Relaxed point defects in HfO2 (P21/c)

Each is one defect in a periodic cell, named by the atoms that it adds and removes. Nearby atoms may have rearranged, and its site needn't be the most stable one. Unless it was free, the lattice is the bulk crystal's, which may come from another functional.

Br in place of one O atom (BrHf24O47, charge -1), loosely relaxed in r2SCAN:
72
Lattice="5.9795 -5.1809 -5.2321 5.9795 5.1809 -5.2321 3.3849 0 10.4436" pbc="T T T"
O 8.515 0.887 -7.06
Hf 10.3 -0.181 -6.76
Hf 7.322 -2.815 -6.36
Hf 7.317 2.355 -6.341
O 9.038 -1.693 -6.057
O 10.629 1.279 -5.247
O 6.252 -1.285 -5.1
O 11.361 -1.297 -5.136
O 6.21 3.923 -5.15
O 8.147 -3.637 -4.68
O 7.978 1.757 -4.433
Hf 9.767 -2.39 -4.206
Hf 9.697 2.796 -4.093
Hf 11.972 0.203 -3.76
Hf 6.862 0.217 -3.704
O 8.574 -0.857 -3.451
O 5.255 -3.831 -2.773
O 5.284 1.332 -2.758
O 10.403 1.32 -2.706
O 5.807 3.809 -2.556
O 5.72 -1.291 -2.458
O 10.902 -1.336 -2.534
Br 8.186 -3.458 -2.112
O 2.517 0.92 -1.931
O 7.648 0.946 -1.89
O 12.741 0.836 -1.848
Hf 14.456 -0.22 -1.579
Hf 4.173 -0.175 -1.535
Hf 9.306 -0.23 -1.537
Hf 6.451 2.373 -1.123
Hf 6.19 -2.731 -0.915
O 3.003 -1.682 -0.789
O 8.179 3.456 -0.786
O 7.947 -1.381 -0.568
O 4.912 1.272 -0.18
O 10.005 1.217 -0.116
O 10.469 -1.306 0.077
O 5.229 -1.212 0.183
O 7.239 1.679 0.758
O 12.316 1.689 0.785
O 7.126 -3.384 0.853
Hf 8.874 -2.328 1.077
Hf 8.918 2.783 1.085
Hf 0.836 0.179 1.464
Hf 6.088 0.207 1.496
Hf 11.147 0.191 1.521
O 12.863 -0.882 1.777
O 7.734 4.306 1.762
O 2.553 -0.888 1.918
O 7.725 -0.922 1.932
O 4.637 1.281 2.417
O 9.537 -3.844 2.461
O 9.567 1.319 2.488
O 4.976 -1.397 2.742
O 10.065 -1.325 2.697
O 10.042 3.846 2.702
O 6.819 0.866 3.426
Hf 3.508 -0.369 3.723
Hf 8.489 -0.242 3.727
Hf 5.613 -2.881 4.141
Hf 5.602 2.36 4.09
O 7.303 -1.74 4.438
O 7.306 3.452 4.375
O 9.103 -3.923 5.075
O 4.061 1.193 5.098
O 9.122 1.244 5.094
O 4.536 -1.328 5.348
O 6.336 1.714 5.984
Hf 8.041 -2.366 6.316
Hf 8.031 2.79 6.28
Hf 5.144 0.22 6.708
O 6.832 -0.884 7.014

Br in place of one O atom (BrHf24O47, atomic moments summing to 0.7 μB), loosely relaxed in r2SCAN:
72
Lattice="5.9795 -5.1809 -5.2321 5.9795 5.1809 -5.2321 3.3849 0 10.4436" pbc="T T T"
O 8.508 0.884 -7.069
Hf 10.241 -0.199 -6.77
Hf 7.305 -2.809 -6.363
Hf 7.314 2.352 -6.35
O 9.02 -1.692 -6.045
O 10.682 1.276 -5.282
O 6.216 3.908 -5.162
O 6.243 -1.292 -5.088
O 11.344 -1.259 -5.138
O 8.143 -3.645 -4.675
O 7.998 1.732 -4.451
Hf 9.764 -2.396 -4.195
Hf 9.69 2.788 -4.099
Hf 6.86 0.219 -3.704
Hf 11.961 0.202 -3.728
O 8.56 -0.886 -3.43
O 5.293 1.356 -2.755
O 5.319 -3.85 -2.748
O 10.404 1.313 -2.715
O 5.716 -1.275 -2.455
O 10.887 -1.344 -2.524
O 5.827 3.863 -2.539
Br 8.129 -3.525 -2.073
O 2.511 0.932 -1.93
O 7.655 0.967 -1.894
O 12.742 0.835 -1.849
Hf 14.452 -0.23 -1.587
Hf 4.161 -0.151 -1.532
Hf 9.297 -0.225 -1.531
Hf 6.46 2.396 -1.127
Hf 6.18 -2.657 -0.909
O 3.006 -1.683 -0.793
O 8.175 3.52 -0.784
O 7.937 -1.382 -0.569
O 4.919 1.298 -0.182
O 10.007 1.223 -0.12
O 10.452 -1.311 0.082
O 5.218 -1.189 0.19
O 7.249 1.692 0.743
O 7.134 -3.431 0.816
O 12.328 1.672 0.791
Hf 8.869 -2.339 1.081
Hf 8.924 2.793 1.084
Hf 0.839 0.167 1.401
Hf 6.101 0.225 1.492
Hf 11.13 0.186 1.51
O 12.852 -0.893 1.79
O 7.716 4.289 1.78
O 2.564 -0.898 1.908
O 7.715 -0.939 1.933
O 4.624 1.275 2.418
O 9.533 -3.846 2.458
O 9.566 1.32 2.481
O 5.001 -1.413 2.735
O 10.057 -1.323 2.703
O 10.042 3.846 2.696
O 6.82 0.873 3.414
Hf 3.571 -0.39 3.721
Hf 8.484 -0.243 3.73
Hf 5.625 -2.885 4.147
Hf 5.605 2.362 4.095
O 7.301 3.459 4.387
O 7.308 -1.744 4.452
O 9.109 -3.935 5.071
O 4.075 1.181 5.091
O 9.125 1.243 5.092
O 4.555 -1.336 5.351
O 6.344 1.71 5.983
Hf 8.032 -2.371 6.329
Hf 8.028 2.791 6.279
Hf 5.148 0.223 6.71
O 6.837 -0.882 7.021

Br in place of one O atom (BrHf48O95, charge +1), loosely relaxed in r2SCAN:
144
Lattice="-4.2497 10.3618 -5.2184 -4.2497 -10.3618 -5.2184 -6.8444 0 10.4574" pbc="T T T"
Hf -7.629 0.148 -9.021
O -8.698 -1.373 -7.763
O -6.882 -4.373 -7.014
Hf -10.253 -0.193 -6.752
Br -7.068 0.509 -6.424
Hf -7.989 -2.823 -6.327
Hf -8.238 2.691 -6.177
O -6.111 -1.918 -6.115
O -6.37 3.446 -6.014
O -4.485 -9.135 -5.349
O -4.443 -3.976 -5.314
O -4.43 1.202 -5.332
O -9.668 1.328 -5.311
O -4.493 6.429 -5.341
O -9.125 -1.23 -5.116
O -7.298 -3.425 -4.409
Hf -5.568 -2.379 -4.151
O -7.459 1.972 -4.17
Hf -5.599 -7.542 -4.128
Hf -10.685 -2.343 -4.138
Hf -5.618 2.829 -4.091
Hf -5.581 7.974 -4.137
Hf -3.35 -4.967 -3.684
Hf -8.496 -4.943 -3.717
Hf -3.334 0.231 -3.684
Hf -8.477 0.257 -3.679
Hf -3.354 5.374 -3.705
Hf -8.472 5.463 -3.641
O -6.727 -0.811 -3.482
O -6.774 -6.017 -3.428
O -11.863 -0.852 -3.4
O -6.715 4.419 -3.432
O -4.866 -8.979 -2.743
O -10.057 -3.825 -2.733
O -4.931 -3.816 -2.727
O -10.064 1.348 -2.693
O -4.931 1.346 -2.731
O -4.905 6.509 -2.728
O -4.502 -6.421 -2.471
O -9.549 -1.31 -2.504
O -4.435 -1.316 -2.512
O -4.45 3.84 -2.499
O -9.561 3.867 -2.464
O -7.772 -4.28 -1.821
O -2.617 -4.315 -1.789
O -7.763 0.823 -1.752
O -12.852 0.863 -1.765
O -2.609 0.869 -1.809
O -7.725 6.077 -1.774
Hf -6.092 -5.305 -1.529
Hf -11.125 -0.206 -1.509
Hf -6.011 -0.205 -1.532
Hf -5.999 4.991 -1.522
Hf -8.922 -2.769 -1.086
Hf -3.79 -2.781 -1.096
Hf -8.893 2.391 -1.085
Hf -3.789 2.375 -1.09
Hf -8.904 7.584 -1.063
O -7.183 -6.878 -0.797
O -12.298 -1.733 -0.795
O -7.174 -1.731 -0.829
O -2.058 -1.724 -0.815
O -2.056 3.439 -0.814
O -7.168 3.464 -0.828
O -7.185 8.675 -0.805
O -10.47 -3.916 -0.115
O -5.364 -3.876 -0.119
O -10.458 1.264 -0.096
O -5.356 1.266 -0.123
O -10.455 6.434 -0.094
O -5.335 6.46 -0.127
O -9.975 -6.425 0.121
O -9.983 -1.251 0.101
O -4.869 -1.235 0.103
O -9.985 3.923 0.141
O -4.868 3.94 0.106
O -4.958 -6.325 0.175
O -8.186 -8.621 0.828
O -13.279 -3.466 0.826
O -8.159 -3.453 0.809
O -3.072 -3.41 0.823
O -3.051 1.734 0.804
O -8.148 1.75 0.814
O -8.156 6.92 0.821
O -13.279 1.689 0.892
Hf -6.493 -7.554 1.137
Hf -11.558 -2.4 1.076
Hf -6.434 -2.368 1.076
Hf -11.548 2.783 1.116
Hf -6.424 2.818 1.081
Hf -9.333 -4.962 1.527
Hf -9.28 0.225 1.485
Hf -4.22 0.222 1.522
Hf -9.318 5.397 1.531
O -7.63 -6.05 1.842
O -12.667 -0.853 1.846
O -7.573 -0.836 1.778
O -2.48 -0.84 1.795
O -12.742 4.282 1.842
O -7.599 4.322 1.799
O -10.9 -3.878 2.511
O -5.797 -3.825 2.519
O -10.886 1.271 2.518
O -5.78 1.35 2.496
O -10.899 6.491 2.513
O -10.259 -1.438 2.682
O -5.289 -1.32 2.727
O -10.423 3.814 2.74
O -5.294 3.862 2.721
O -10.408 9.009 2.732
O -10.411 -6.533 2.752
O -8.574 -4.355 3.429
O -8.603 0.837 3.429
O -3.462 0.891 3.415
O -8.589 6.033 3.429
Hf -11.981 -5.412 3.71
Hf -6.856 -5.412 3.732
Hf -11.617 -0.375 3.711
Hf -6.864 -0.216 3.701
Hf -11.988 4.955 3.708
Hf -6.861 4.968 3.696
Hf -4.648 2.385 4.13
Hf -9.759 7.53 4.136
Hf -9.772 -7.989 4.165
Hf -9.696 -2.895 4.166
Hf -9.742 2.376 4.162
O -8.005 -1.756 4.414
O -8.031 3.454 4.414
O -8.047 -6.921 4.461
O -6.216 1.257 5.102
O -5.724 -1.247 5.348
O -10.879 3.909 5.341
O -10.836 9.086 5.322
O -10.848 -6.473 5.381
O -10.728 -1.306 5.354
O -8.998 1.732 6.049
O -8.977 -3.496 6.051
Hf -7.281 -2.38 6.322
Hf -7.285 2.808 6.315
Hf -5.086 0.216 6.76
O -8.464 -0.869 7.027
O -8.471 4.306 7.028
O -6.648 1.328 7.722
Hf -7.737 -0.226 8.905

Br in place of one O atom (BrHf24O47, charge +1), loosely relaxed in HSE06:
72
Lattice="5.9795 -5.1809 -5.2321 5.9795 5.1809 -5.2321 3.3849 0 10.4436" pbc="T T T"
O 8.492 0.872 -7.057
Hf 10.196 -0.207 -6.786
Hf 7.315 2.37 -6.351
Hf 7.276 -2.772 -6.311
O 9.003 -1.705 -6.036
O 10.781 1.329 -5.354
O 11.312 -1.228 -5.15
O 6.228 3.918 -5.17
O 6.214 -1.26 -5.099
O 8.033 -3.47 -4.388
O 8.007 1.756 -4.414
Hf 9.763 -2.361 -4.172
Hf 9.714 2.796 -4.136
Hf 6.865 0.216 -3.712
Hf 11.98 0.242 -3.733
O 8.579 -0.868 -3.431
O 5.365 -3.808 -2.77
O 5.301 1.343 -2.75
O 10.388 1.303 -2.729
O 5.775 3.813 -2.572
O 10.894 -1.351 -2.534
O 5.729 -1.259 -2.496
O 7.575 0.804 -1.793
O 12.708 0.761 -1.815
O 2.46 0.904 -1.817
Hf 9.335 -0.228 -1.552
Hf 14.459 -0.232 -1.605
Hf 4.154 -0.124 -1.546
Br 7.378 -4.695 -1.208
Hf 6.483 2.379 -1.13
Hf 6.25 -2.498 -0.977
O 8.379 3.26 -0.924
O 8.123 -1.77 -0.832
O 3.04 -1.703 -0.811
O 10.032 1.206 -0.117
O 4.893 1.319 -0.147
O 10.445 -1.29 0.087
O 5.27 -1.137 0.129
O 12.326 1.695 0.783
O 7.178 1.805 0.795
O 7.016 -3.213 1.019
Hf 8.944 2.79 1.036
Hf 8.857 -2.365 1.098
Hf 0.86 0.162 1.4
Hf 11.12 0.194 1.505
Hf 6.064 0.289 1.5
O 7.796 -0.745 1.742
O 7.766 4.361 1.694
O 12.848 -0.867 1.779
O 2.654 -0.815 1.836
O 9.535 -3.834 2.462
O 4.45 1.302 2.489
O 9.571 1.341 2.475
O 5.062 -1.422 2.666
O 10.027 -1.331 2.719
O 10.049 3.846 2.677
O 6.72 0.84 3.424
Hf 3.712 -0.362 3.69
Hf 8.465 -0.203 3.681
Hf 5.643 -2.901 4.123
Hf 5.578 2.399 4.14
O 7.341 -1.773 4.366
O 7.32 3.427 4.368
O 9.127 -3.949 5.058
O 4.051 1.204 5.096
O 9.13 1.254 5.076
O 4.613 -1.299 5.322
O 6.319 1.741 6.022
Hf 8.02 -2.365 6.293
Hf 8.032 2.793 6.275
Hf 5.141 0.235 6.736
O 6.853 -0.846 7.013

Br in place of one O atom (BrHf24O47, atomic moments summing to 0.7 μB), loosely relaxed in HSE06:
72
Lattice="5.9795 -5.1809 -5.2321 5.9795 5.1809 -5.2321 3.3849 0 10.4436" pbc="T T T"
O 8.497 0.878 -7.055
Hf 10.196 -0.217 -6.78
Hf 7.277 -2.772 -6.301
Hf 7.31 2.376 -6.349
O 9.002 -1.704 -6.033
O 10.791 1.327 -5.366
O 6.229 3.919 -5.153
O 6.218 -1.262 -5.101
O 11.297 -1.226 -5.133
O 8.038 -3.48 -4.379
O 8.018 1.748 -4.423
Hf 9.772 -2.365 -4.158
Hf 9.734 2.786 -4.145
Hf 6.868 0.217 -3.716
Hf 11.981 0.258 -3.729
O 8.576 -0.873 -3.431
O 5.375 -3.802 -2.765
O 5.3 1.341 -2.754
O 10.371 1.294 -2.746
O 5.775 3.817 -2.558
O 5.728 -1.261 -2.511
O 10.891 -1.343 -2.523
O 7.566 0.793 -1.8
O 12.687 0.785 -1.817
O 2.455 0.909 -1.812
Hf 9.335 -0.223 -1.551
Hf 14.43 -0.218 -1.591
Hf 4.153 -0.122 -1.558
Br 7.422 -4.701 -1.208
Hf 6.484 2.373 -1.103
Hf 6.262 -2.516 -1.008
O 8.318 3.237 -0.883
O 8.128 -1.766 -0.838
O 3.035 -1.701 -0.818
O 10.012 1.209 -0.113
O 4.872 1.309 -0.14
O 10.447 -1.281 0.089
O 5.273 -1.144 0.083
O 12.324 1.692 0.78
O 7.17 1.791 0.81
O 7.025 -3.212 0.999
Hf 8.918 2.796 1.043
Hf 8.862 -2.359 1.095
Hf 0.868 0.162 1.417
Hf 11.121 0.205 1.502
Hf 6.029 0.273 1.521
O 7.825 -0.731 1.736
O 7.752 4.37 1.714
O 12.85 -0.865 1.785
O 2.664 -0.849 1.832
O 9.523 -3.824 2.478
O 4.457 1.334 2.497
O 9.582 1.351 2.478
O 5.197 -1.408 2.575
O 10.043 -1.332 2.724
O 10.028 3.861 2.7
O 6.73 0.846 3.433
Hf 3.722 -0.434 3.66
Hf 8.467 -0.205 3.675
Hf 5.579 -2.846 4.113
Hf 5.566 2.384 4.146
O 7.333 -1.752 4.374
O 7.314 3.435 4.38
O 9.125 -3.947 5.072
O 4.071 1.205 5.115
O 9.132 1.257 5.077
O 4.628 -1.305 5.369
O 6.33 1.737 6.03
Hf 8.006 -2.36 6.281
Hf 8.03 2.794 6.282
Hf 5.124 0.24 6.738
O 6.846 -0.847 7.014

Br in place of one O atom (BrHf24O47, charge -1), loosely relaxed in HSE06:
72
Lattice="5.9795 -5.1809 -5.2321 5.9795 5.1809 -5.2321 3.3849 0 10.4436" pbc="T T T"
O 8.522 0.899 -7.07
Hf 10.308 -0.179 -6.76
Hf 7.327 -2.816 -6.353
Hf 7.318 2.353 -6.337
O 9.032 -1.683 -6.043
O 10.625 1.29 -5.247
O 6.238 -1.283 -5.097
O 11.352 -1.304 -5.132
O 6.203 3.926 -5.143
O 8.149 -3.645 -4.676
O 7.982 1.752 -4.442
Hf 9.763 -2.381 -4.209
Hf 9.69 2.799 -4.094
Hf 11.978 0.204 -3.77
Hf 6.861 0.222 -3.704
O 8.567 -0.856 -3.445
O 5.256 -3.829 -2.784
O 5.29 1.327 -2.76
O 10.416 1.322 -2.712
O 5.795 3.801 -2.555
O 5.712 -1.293 -2.454
O 10.895 -1.337 -2.53
Br 8.212 -3.446 -2.122
O 12.748 0.845 -1.862
O 2.523 0.931 -1.939
O 7.655 0.951 -1.9
Hf 14.454 -0.22 -1.579
Hf 4.169 -0.178 -1.536
Hf 9.309 -0.231 -1.543
Hf 6.453 2.371 -1.125
Hf 6.195 -2.746 -0.916
O 2.992 -1.67 -0.777
O 8.179 3.454 -0.775
O 7.956 -1.388 -0.571
O 4.918 1.271 -0.182
O 10.016 1.213 -0.118
O 10.464 -1.307 0.081
O 5.222 -1.22 0.185
O 7.245 1.668 0.746
O 7.136 -3.386 0.844
O 12.322 1.679 0.771
Hf 8.874 -2.323 1.075
Hf 8.918 2.782 1.083
Hf 0.829 0.176 1.478
Hf 6.093 0.205 1.492
Hf 11.156 0.19 1.528
O 12.858 -0.893 1.791
O 7.729 4.295 1.772
O 2.544 -0.891 1.933
O 7.72 -0.932 1.94
O 4.643 1.283 2.413
O 9.547 -3.843 2.459
O 9.578 1.318 2.483
O 10.055 -1.323 2.703
O 10.033 3.846 2.704
O 4.956 -1.39 2.754
O 6.824 0.877 3.408
Hf 3.49 -0.368 3.731
Hf 8.485 -0.24 3.724
Hf 5.616 -2.885 4.141
Hf 5.607 2.361 4.092
O 7.293 -1.73 4.446
O 7.3 3.461 4.385
O 9.116 -3.922 5.075
O 4.07 1.19 5.09
O 9.127 1.246 5.087
O 4.527 -1.327 5.349
O 6.342 1.704 5.97
Hf 8.035 -2.362 6.311
Hf 8.029 2.791 6.279
Hf 5.147 0.224 6.712
O 6.824 -0.895 7.027
